Relaxed structures: Pm-3m BaMoO3(111) on P63/mmc MoSe2(0001)

1 cell of BaMoO3(111) on 3 of MoSe2(0001), with [1-10] along [1-100]; the film is strained by +0.6% and +0.6% in the plane and −0.3% along its normal. The learned potential PET-MAD placed the film on the substrate, for up to three pairs of terminations. DFT then relaxed up to 6 Å on each side of the interface, with the rest of the substrate held and the rest of the film rigid, and the same atoms of each slab alone.

The interface (5 Ba, 17 Mo, 15 O and 24 Se atoms), relaxed in r2SCAN+rVV10:
61
Lattice="0 5.733 0 -4.9649 -2.8665 0 0 0 50.4" pbc="T T F"
Se -4.96 0.955 7.693
Se -1.65 0.955 7.693
Se -3.305 3.822 7.693
Mo -4.962 -0.956 9.347
Mo -3.307 1.91 9.347
Mo -1.652 4.777 9.347
Se -4.963 0.954 10.996
Se -1.653 0.954 10.996
Se -3.308 3.821 10.996
Se -1.655 -0.956 14.281
Se -3.31 1.911 14.281
Se 0 1.911 14.281
Mo -3.31 -1.911 15.94
Mo -1.655 0.955 15.94
Mo 0 3.822 15.94
Se -1.655 -0.956 17.6
Se -3.31 1.911 17.6
Se 0 1.911 17.6
Se -3.31 -1.911 20.844
Se -1.655 0.955 20.844
Se 0 3.822 20.844
Mo -1.655 -0.956 22.503
Mo -3.31 1.911 22.503
Mo 0 1.911 22.503
Se -3.31 -1.911 24.163
Se -1.655 0.955 24.163
Se 0 3.822 24.163
Se -1.643 -0.919 27.353
Se -3.299 1.879 27.352
Se -0.046 1.91 27.354
Mo -3.315 -1.912 28.945
Mo -0.009 3.822 29.002
Mo -1.665 0.957 29.058
Se -4.912 -0.957 30.696
Se -3.362 1.97 30.708
Se -1.685 4.72 30.705
Mo -1.654 0.964 32.33
Ba -3.316 -1.913 33.545
O -0.742 -0.422 33.572
O -3.319 0.845 33.557
O -0.931 2.438 33.557
Mo -0.007 3.817 34.563
O -4.17 -0.493 35.805
Ba -1.663 0.951 35.795
O -4.121 2.371 35.816
O -1.657 3.842 35.807
Mo -3.322 3.811 36.991
O -2.495 -0.483 38.109
O -0.008 0.946 38.11
O -2.489 2.384 38.109
Ba -0.009 3.816 38.109
Mo -1.665 0.95 39.234
O -0.849 -0.465 40.394
O -3.3 0.951 40.395
O -0.848 2.365 40.395
Ba -3.323 -1.916 40.497
Mo -0.013 3.819 41.73
O -4.188 -0.41 42.599
O -4.192 2.315 42.6
O -1.588 3.816 42.597
Ba -1.67 0.952 42.734

The strained slab of Pm-3m BaMoO3(111) alone (5 Ba, 5 Mo and 15 O atoms), relaxed in r2SCAN+rVV10:
25
Lattice="0 5.733 0 -4.9649 -2.8665 0 0 0 23.04" pbc="T T F"
Mo -1.67 0.949 6.515
O -3.404 0.941 7.122
O -0.808 2.444 7.122
O -0.81 5.177 7.121
Ba -3.326 -1.917 7.383
Mo -0.013 3.82 8.379
O -4.141 -0.499 9.55
O -4.135 2.412 9.546
O -1.69 3.821 9.549
Ba -1.668 0.953 9.706
Mo -3.322 -1.912 10.772
O -2.496 -0.473 11.912
O -0.009 0.956 11.914
O -2.49 2.394 11.913
Ba -0.01 3.826 11.913
Mo -1.666 0.96 13.038
O -0.85 -0.455 14.197
O -3.301 0.96 14.198
O -0.849 2.375 14.198
Ba -3.324 -1.906 14.3
Mo -0.014 3.829 15.534
O -4.189 -0.4 16.402
O -4.193 2.325 16.404
O -1.589 3.825 16.401
Ba -1.671 0.962 16.538

The interface (5 Ba, 17 Mo, 15 O and 24 Se atoms), relaxed in r2SCAN+rVV10:
61
Lattice="0 5.733 0 -4.9649 -2.8665 0 0 0 50.4" pbc="T T F"
Se -4.96 0.955 7.088
Se -1.65 0.955 7.088
Se -3.305 3.822 7.088
Mo -4.962 -0.956 8.743
Mo -3.307 1.91 8.743
Mo -1.652 4.777 8.743
Se -4.963 0.954 10.392
Se -1.653 0.954 10.392
Se -3.308 3.821 10.392
Se -1.655 -0.956 13.677
Se -3.31 1.911 13.677
Se 0 1.911 13.677
Mo -3.31 -1.911 15.336
Mo -1.655 0.955 15.336
Mo 0 3.822 15.336
Se -1.655 -0.956 16.995
Se -3.31 1.911 16.995
Se 0 1.911 16.995
Se -3.31 -1.911 20.24
Se -1.655 0.955 20.24
Se 0 3.822 20.24
Mo -1.655 -0.956 21.899
Mo -3.31 1.911 21.899
Mo 0 1.911 21.899
Se -3.31 -1.911 23.558
Se -1.655 0.955 23.558
Se 0 3.822 23.558
Se -1.666 -0.939 26.792
Se -3.319 1.929 26.792
Se -0.01 1.926 26.792
Mo -0.01 3.838 28.448
Mo -3.32 -1.894 28.454
Mo -1.665 0.972 28.454
Se -1.668 -0.937 30.106
Se -3.317 1.929 30.105
Se -0.011 1.925 30.106
Ba -0.005 3.854 33.104
O -2.483 -0.347 33.415
O -0.09 0.944 33.417
O -2.403 2.371 33.416
Mo -1.66 0.988 34.28
Ba -3.315 -1.878 35.468
O -0.841 -0.467 35.618
O -3.329 1.007 35.618
O -0.809 2.424 35.622
Mo -0.005 3.855 36.761
O -4.139 -0.442 37.904
Ba -1.661 0.986 37.856
O -4.147 2.424 37.902
O -1.66 3.85 37.903
Mo -3.314 -1.876 39.034
Ba -0.005 3.857 40.106
O -4.955 -1.876 40.241
O -2.489 -0.453 40.238
O -2.49 2.435 40.237
Mo -1.66 0.994 41.436
Ba -3.315 -1.875 42.386
O -0.875 -0.359 42.701
O -3.225 0.994 42.682
O -0.877 2.35 42.688
Mo -0.004 3.86 43.287

The strained slab of Pm-3m BaMoO3(111) alone (5 Ba, 5 Mo and 15 O atoms), relaxed in r2SCAN+rVV10:
25
Lattice="0 5.733 0 -4.9649 -2.8665 0 0 0 24" pbc="T T F"
Ba -0.005 3.856 6.988
O -2.443 -0.368 7.125
O -0.09 0.991 7.127
O -2.441 2.35 7.127
Mo -1.66 0.989 8.017
Ba -3.315 -1.877 9.207
O -0.826 -0.457 9.332
O -3.329 0.988 9.332
O -0.825 2.434 9.336
Mo -0.005 3.856 10.506
O -4.141 -0.446 11.637
Ba -1.661 0.988 11.592
O -4.141 2.424 11.635
O -1.663 3.856 11.636
Mo -3.313 -1.874 12.769
Ba -0.004 3.859 13.841
O -4.954 -1.875 13.976
O -2.488 -0.451 13.974
O -2.489 2.437 13.973
Mo -1.659 0.995 15.172
Ba -3.314 -1.873 16.121
O -0.874 -0.358 16.436
O -3.224 0.995 16.417
O -0.876 2.352 16.423
Mo -0.003 3.862 17.022
